Relaxed structures: C2/c ZrMo2O8(11-1) on C2/c Nb2O5(111)

1 cell of ZrMo2O8(11-1) on 1 of Nb2O5(111), with [1-10] along [1-10]; the film is strained by +0.1% and −4.8% in the plane and +2.7% along its normal. The learned potential PET-MAD placed the film on the substrate, for up to three pairs of terminations. DFT then relaxed up to 6 Å on each side of the interface, with the rest of the substrate held and the rest of the film rigid, and the same atoms of each slab alone.

The interface (16 Mo, 24 Nb, 124 O and 8 Zr atoms), relaxed in r2SCAN+rVV10:
172
Lattice="6.8332 0 0 -0.3883 7.3682 0 0 0 56" pbc="T T F"
O -0.254 6.371 6.971
O 2.692 7.025 7.113
O 6.514 2.395 7.415
O 1.671 4.183 7.545
O 4.66 4.442 7.722
Nb -0.199 4.576 7.781
Nb 6.727 0.646 7.962
O 3.405 2.09 8.405
Nb 3.178 3.858 8.707
Nb 3.293 0.105 8.751
O 5.26 0.157 8.918
O 1.313 0.682 9.152
O -0.064 5.028 9.472
O 2.535 5.734 9.656
O 1.753 3.264 10.309
O 4.32 3.903 10.444
O 3.353 1.001 10.935
Nb 1.397 1.613 11.226
O 6.299 1.596 11.173
Nb 1.265 5.206 11.222
O 0.848 6.925 11.533
O 4.806 6.37 11.744
Nb 4.864 0.742 12.107
O -0.214 4.363 12.113
Nb 4.718 4.37 12.142
O 2.693 5.004 12.478
O 1.722 2.103 12.905
O 4.289 2.685 13.032
O 3.504 0.209 13.653
O 6.071 0.791 13.78
O 4.711 5.258 14.207
O 0.795 5.88 14.499
Nb 2.707 5.877 14.508
Nb 2.931 2.139 14.565
O 2.591 3.87 14.932
O 6.547 3.267 15.058
Nb 6.207 4.998 15.426
O 1.51 1.257 15.492
Nb 6.431 1.26 15.483
O 4.427 1.879 15.783
O 3.067 6.347 16.21
O 5.634 6.928 16.338
O 4.849 4.453 16.958
O 0.583 5.034 17.086
O 6.445 2.133 17.513
O 2.529 2.755 17.804
Nb 4.441 2.752 17.813
Nb 4.277 6.382 17.87
O 4.325 0.746 18.238
O 1.448 0.142 18.364
Nb 1.108 1.874 18.731
Nb 0.943 5.504 18.788
O 2.856 5.501 18.797
O 5.773 6.123 19.089
O 4.801 3.222 19.516
O 0.535 3.803 19.643
O 6.583 1.328 20.264
O 2.317 1.909 20.391
O 0.957 6.376 20.819
O 3.849 7.007 21.111
Nb 5.753 6.991 21.096
Nb 6.012 3.259 21.196
O 5.655 4.994 21.522
O 2.804 4.436 21.779
Nb 2.655 2.381 22.085
O 4.589 2.388 22.133
Nb 2.414 6.168 22.08
O 0.695 3.035 22.389
O 6.488 0.075 22.811
O 2.217 0.738 22.936
O 1.094 5.608 23.657
O 3.648 6.379 23.742
O 2.743 3.266 24.216
O 5.673 3.974 24.272
Nb 0.729 0.126 24.525
Nb 0.843 3.856 24.507
O 0.453 1.91 24.797
Nb 4.366 3.318 25.323
O 4.486 1.495 25.521
O 5.768 6.766 25.502
Nb 3.75 6.926 25.453
O 1.89 7.322 25.628
O 3.454 4.975 26.064
O 0.786 4.214 26.247
O 5.111 3.704 27.177
O 3.752 6.76 27.669
O 0.789 2.026 27.79
O 0.566 6.265 27.864
Mo 3.895 5.047 28.018
Zr 0.282 4.101 28.363
O 2.413 4.277 28.56
Mo 0.795 0.469 28.713
O 5.293 4.998 29.185
O 6.067 0.221 29.523
O 1.951 0.525 29.986
O 6.573 2.834 29.994
O 3.874 2.584 30.281
O 0.615 5.335 30.368
O 3.413 6.093 30.524
Zr 5.442 6.222 31.12
Mo 5.271 2.506 31.196
Mo 1.911 5.965 31.502
O 5.281 0.774 31.875
O 5.392 4.289 31.905
O 0.235 6.784 32.331
O 2.303 4.642 32.486
O 0.732 2.284 32.551
O 2.787 0.094 32.728
O 4.477 2.575 33.166
O 4.534 6.101 33.191
Mo 1.12 0.945 33.507
Mo 4.548 4.372 33.849
Zr 4.4 0.649 34.005
O 6.462 0.653 34.415
O 2.438 1.466 34.713
O 5.891 4.374 34.869
O 3.203 4.071 34.975
O 3.542 6.669 35.584
O 0.854 6.363 35.68
O 4.7 1.902 35.85
O 0.673 2.719 36.142
Zr 2.735 2.721 36.553
Mo 2.193 6.366 36.704
Mo 6.014 2.437 37.053
O 2.652 0.793 37.389
O 2.212 4.641 37.365
O 4.381 3.335 37.783
O 4.551 6.124 38.04
O 6.382 1.129 38.054
O 6.55 3.918 38.292
O 1.884 2.599 38.716
O 1.438 6.441 38.691
Mo 4.915 4.811 39.033
Mo 1.899 0.87 39.375
Zr 1.361 4.515 39.53
O 3.424 4.519 39.941
O 6.233 5.332 40.238
O 3.241 0.872 40.395
O 0.553 0.569 40.501
O 0.892 3.167 41.11
O 5.037 2.86 41.206
O 1.662 5.768 41.376
O 4.468 6.585 41.667
Zr -0.303 6.587 42.079
Mo 6.376 2.863 42.23
Mo 2.976 6.303 42.579
O 6.396 1.139 42.891
O 6.447 4.659 42.915
O 1.342 7.201 43.309
O 3.353 4.953 43.519
O 1.816 2.639 43.63
O 3.874 0.434 43.816
O 5.533 2.953 44.168
O 5.664 6.46 44.21
Mo 2.211 1.302 44.59
Mo 5.658 4.734 44.882
Zr 5.505 1.022 44.981
O 0.722 1.062 45.508
O 3.473 1.929 45.782
O 0.198 4.661 45.838
O 4.309 4.44 46.039
O 2.178 6.763 46.334
O 4.896 7.063 46.624
O 5.724 2.271 46.769
Mo 3.388 6.856 47.543
Zr 3.819 3.178 47.638
O 1.716 3.171 47.908
Mo 0.027 2.533 48.173
O 3.64 1.105 48.387
O 3.456 5.269 48.395
O 0.189 1.082 49
O 5.549 3.5 48.953

The strained slab of C2/c ZrMo2O8(11-1) alone (16 Mo, 64 O and 8 Zr atoms), relaxed in r2SCAN+rVV10:
88
Lattice="6.8332 0 0 -0.3883 7.3682 0 0 0 35.84" pbc="T T F"
O 5.401 3.768 7.012
O 3.924 6.18 6.976
O 0.674 1.984 7.569
O 0.482 6.149 7.576
Mo 4.093 4.728 7.801
O 2.403 4.093 8.062
Zr 0.309 4.066 8.322
Mo 0.734 0.394 8.42
O 5.235 4.985 9.196
O 6.056 0.188 9.329
O 1.929 0.483 9.646
O 6.619 2.809 9.91
O 3.898 2.617 10.132
O 0.661 5.312 10.184
O 3.403 6.179 10.441
Zr 5.438 6.237 10.973
Mo 5.278 2.527 11.08
Mo 1.908 5.97 11.367
O 5.291 0.798 11.734
O 5.422 4.304 11.797
O 0.242 6.811 12.158
O 0.741 2.308 12.443
O 2.31 4.653 12.355
O 2.789 0.115 12.598
O 4.482 2.587 13.037
O 4.54 6.113 13.062
Mo 1.126 0.956 13.379
Mo 4.554 4.384 13.721
Zr 4.405 0.661 13.876
O 6.468 0.664 14.287
O 2.444 1.478 14.584
O 5.897 4.386 14.741
O 3.209 4.083 14.847
O 3.548 6.681 15.456
O 0.86 6.374 15.552
O 4.706 1.914 15.722
O 0.679 2.731 16.013
Zr 2.741 2.733 16.425
Mo 2.199 6.378 16.576
Mo 6.02 2.449 16.925
O 2.218 4.653 17.237
O 2.658 0.805 17.261
O 4.387 3.347 17.655
O 6.388 1.141 17.926
O 4.557 6.136 17.911
O 6.556 3.93 18.164
O 1.89 2.61 18.588
O 1.444 6.453 18.563
Mo 4.921 4.822 18.904
Mo 1.904 0.881 19.247
Zr 1.367 4.527 19.402
O 3.43 4.53 19.812
O 6.239 5.344 20.11
O 3.247 0.883 20.266
O 0.559 0.581 20.372
O 0.898 3.179 20.981
O 5.043 2.872 21.077
O 1.668 5.78 21.247
O 4.474 6.597 21.539
Zr -0.297 6.599 21.951
Mo 6.382 2.875 22.101
Mo 2.982 6.315 22.451
O 6.401 1.15 22.763
O 6.453 4.671 22.787
O 1.348 7.213 23.18
O 3.359 4.965 23.391
O 1.822 2.651 23.501
O 3.88 0.446 23.688
O 5.539 2.965 24.04
O 5.67 6.471 24.081
Mo 2.217 1.314 24.462
Mo 5.663 4.746 24.753
Zr 5.511 1.034 24.852
O 0.728 1.073 25.38
O 3.479 1.941 25.654
O 0.204 4.673 25.709
O 4.315 4.452 25.91
O 2.184 6.774 26.206
O 4.901 7.075 26.495
O 5.73 2.283 26.64
Mo 3.394 6.868 27.415
Zr 3.825 3.19 27.51
O 1.721 3.183 27.78
Mo 0.033 2.545 28.044
O 3.646 1.116 28.258
O 3.462 5.28 28.266
O 5.555 3.512 28.825
O 0.195 1.093 28.872

The interface (16 Mo, 24 Nb, 124 O and 8 Zr atoms), relaxed in r2SCAN+rVV10:
172
Lattice="6.8332 0 0 -0.3883 7.3682 0 0 0 56" pbc="T T F"
O -0.254 6.371 7.144
O 2.692 7.025 7.286
O 6.514 2.395 7.588
O 1.671 4.183 7.718
O 4.66 4.442 7.894
Nb -0.199 4.576 7.954
Nb 6.727 0.646 8.134
O 3.405 2.09 8.578
Nb 3.293 0.105 8.924
Nb 3.178 3.858 8.88
O 5.26 0.157 9.09
O 1.313 0.682 9.324
O -0.064 5.028 9.645
O 2.535 5.734 9.829
O 1.753 3.264 10.482
O 4.32 3.903 10.617
O 3.353 1.001 11.108
O 6.299 1.596 11.346
Nb 1.397 1.613 11.398
Nb 1.265 5.206 11.395
O 0.848 6.925 11.705
O 4.806 6.37 11.916
Nb 4.864 0.742 12.28
O -0.214 4.363 12.286
Nb 4.718 4.37 12.315
O 2.693 5.004 12.65
O 1.722 2.103 13.077
O 4.289 2.685 13.205
O 3.504 0.209 13.825
O 6.071 0.791 13.953
O 4.711 5.258 14.38
Nb 2.931 2.139 14.737
O 0.795 5.88 14.671
Nb 2.707 5.877 14.68
O 2.591 3.87 15.105
O 6.547 3.267 15.231
Nb 6.207 4.998 15.599
O 1.51 1.257 15.665
Nb 6.431 1.26 15.655
O 4.427 1.879 15.956
O 3.067 6.347 16.383
O 5.634 6.928 16.511
O 4.849 4.453 17.131
O 0.583 5.034 17.258
O 6.445 2.133 17.686
O 2.529 2.755 17.977
Nb 4.441 2.752 17.986
Nb 4.277 6.382 18.043
O 4.325 0.746 18.411
O 1.448 0.142 18.536
Nb 1.108 1.874 18.904
Nb 0.943 5.504 18.961
O 2.856 5.501 18.97
O 5.773 6.123 19.261
O 4.801 3.222 19.688
O 0.535 3.803 19.816
O 6.583 1.328 20.436
O 2.317 1.909 20.564
O 0.957 6.376 20.991
O 3.871 7.006 21.303
Nb 5.774 6.997 21.286
Nb 5.998 3.267 21.364
O 5.651 5.005 21.674
O 2.796 4.411 21.909
Nb 2.637 2.386 22.246
O 4.556 2.375 22.234
Nb 2.441 6.141 22.257
O 0.696 3.035 22.538
O 6.461 0.07 23.034
O 2.231 0.727 23.116
O 1.043 5.639 23.743
O 3.651 6.126 23.927
O 5.591 3.89 24.212
O 2.682 3.419 24.517
Nb 0.725 3.95 24.646
Nb 0.795 0.185 24.677
O 4.423 1.398 24.982
O 0.537 1.954 24.958
Nb 4.364 3.357 25.424
Nb 3.843 7.028 25.509
O 1.931 7.197 25.709
O 5.893 6.929 25.944
O 0.324 4.561 26.247
O 4.34 4.899 26.521
O 5.336 2.503 27.013
O 1.264 2.21 27.543
O 3.777 7.117 27.578
Zr 5.847 5.851 27.928
O 1.097 6.287 27.947
Mo 6.591 2.296 28.282
O 6.315 0.508 28.851
O 6.467 4.098 28.881
Mo 2.59 6.465 28.85
O 4.256 5.439 29.341
O 4.078 2.614 29.516
O 2.659 0.36 29.924
O 2.078 4.863 29.912
O 0.299 2.267 30.253
O -0.135 6.109 30.351
Mo 3.709 3.899 30.546
Mo 0.161 0.456 30.937
Zr 0.421 4.208 31.098
O 5.186 4.138 31.481
O 2.397 3.309 31.742
O 5.563 0.491 31.813
O 1.408 0.739 32.17
O 0.875 5.525 32.687
O 3.563 5.831 32.782
O 0.106 2.924 32.953
O 4.133 2.106 33.244
Zr 2.071 2.105 33.656
Mo 2.225 5.828 33.807
Mo 5.625 2.389 34.156
O 2.594 0.185 34.468
O 2.154 4.033 34.492
O 0.425 1.49 34.886
O -0.133 6.069 35.142
O 5.257 3.696 35.157
O 5.089 0.907 35.395
O 2.922 2.227 35.819
O 2.979 5.753 35.794
Mo 6.724 0.015 36.135
Mo 2.908 3.956 36.478
Zr 3.445 0.31 36.633
O 1.382 0.307 37.043
O 5.018 6.862 37.341
O 1.565 3.954 37.497
O 4.253 4.256 37.603
O 3.913 1.659 38.212
O 6.602 1.965 38.308
O 2.756 6.426 38.478
O -0.05 5.608 38.77
Zr 4.721 5.607 39.182
Mo 5.263 1.962 39.333
Mo 1.442 5.891 39.682
O 5.192 0.167 40.017
O 5.244 3.687 39.994
O 3.075 4.993 40.411
O 2.905 2.203 40.668
O 1.074 7.198 40.683
O 0.906 4.409 40.92
O 6.018 1.887 41.32
O 5.572 5.729 41.344
Mo 2.541 3.517 41.661
Mo 5.946 0.09 42.003
Zr 6.095 3.813 42.158
O 4.032 3.809 42.569
O 1.223 2.996 42.867
O 4.603 0.088 43.023
O 0.458 0.391 43.129
O 6.464 5.153 43.816
O 2.321 5.42 43.758
O 5.827 2.509 43.993
O 2.984 1.766 44.256
Zr 0.94 1.719 44.728
Mo 1.046 5.38 44.854
Mo 4.492 1.975 45.164
O 1.03 3.645 45.533
O 1.037 7.129 45.515
O 4.059 0.342 46.134
O 6.201 1.246 46.102
O 4.156 3.3 46.148
O 5.569 5.682 46.568
O 1.919 1.809 46.878
O 1.962 5.359 46.926
Mo 5.352 7.165 47.339
Zr 2.1 7.304 47.429
Mo 1.815 3.554 47.654
O 0.073 7.333 48.237
O 0.361 3.561 48.505
O 3.928 7.088 48.49
O 3.026 3.498 48.834

The strained slab of C2/c ZrMo2O8(11-1) alone (16 Mo, 64 O and 8 Zr atoms), relaxed in r2SCAN+rVV10:
88
Lattice="6.8332 0 0 -0.3883 7.3682 0 0 0 35.84" pbc="T T F"
O 5.17 2.386 7.018
O 0.996 2.333 7.402
O 3.819 6.222 7.376
O 0.844 5.976 7.605
Mo 6.358 2.357 8.222
Zr 5.662 5.981 8.396
Mo 2.392 6.12 8.524
O 6.184 0.548 8.951
O 6.222 4.113 8.958
O 2.55 0.214 9.333
O 4.006 2.615 9.653
O 1.939 4.648 9.722
O 4.087 5.572 9.711
O 0.281 2.276 10.311
O -0.13 6.143 10.334
Mo 3.662 3.929 10.653
Mo 0.264 0.53 10.982
Zr 0.366 4.198 11.113
O 5.163 4.117 11.577
O 2.329 3.401 11.828
O 1.678 0.759 12.026
O 5.824 0.507 12.082
O 0.864 5.528 12.698
O 3.552 5.834 12.794
O 0.094 2.927 12.964
O 4.121 2.109 13.256
Zr 2.059 2.108 13.668
Mo 2.213 5.831 13.818
Mo 5.614 2.392 14.167
O 2.582 0.188 14.479
O 2.143 4.036 14.503
O 0.414 1.494 14.897
O 5.246 3.699 15.168
O -0.145 6.072 15.154
O 5.078 0.91 15.406
O 2.91 2.23 15.83
O 2.968 5.756 15.805
Mo 6.712 0.018 16.147
Mo 2.896 3.959 16.489
Zr 3.433 0.314 16.644
O 1.37 0.31 17.055
O 5.006 6.865 17.352
O 1.553 3.957 17.509
O 4.241 4.26 17.615
O 3.902 1.662 18.224
O 6.59 1.968 18.32
O 2.744 6.429 18.49
O -0.062 5.612 18.782
Zr 4.709 5.61 19.193
Mo 5.252 1.965 19.344
Mo 1.43 5.894 19.693
O 5.181 0.17 20.029
O 5.232 3.69 20.005
O 3.064 4.996 20.423
O 2.893 2.207 20.679
O 1.062 7.202 20.694
O 0.894 4.412 20.932
O 6.006 1.89 21.331
O 5.56 5.732 21.356
Mo 2.529 3.52 21.672
Mo 5.934 0.093 22.015
Zr 6.083 3.816 22.17
O 4.02 3.812 22.581
O 1.212 2.999 22.878
O 4.591 0.091 23.034
O 0.446 0.394 23.14
O 6.452 5.156 23.827
O 2.309 5.423 23.769
O 5.815 2.513 24.005
O 2.973 1.769 24.268
Zr 0.929 1.722 24.739
Mo 1.034 5.383 24.866
Mo 4.481 1.978 25.175
O 1.018 3.648 25.544
O 1.026 7.132 25.526
O 4.047 0.345 26.146
O 6.19 1.25 26.114
O 4.144 3.304 26.159
O 5.557 5.685 26.58
O 1.908 1.812 26.89
O 1.95 5.362 26.937
Mo 5.34 7.168 27.35
Zr 2.089 7.307 27.44
Mo 1.804 3.557 27.665
O 0.062 7.336 28.248
O 0.35 3.564 28.517
O 3.916 7.091 28.502
O 3.014 3.502 28.846
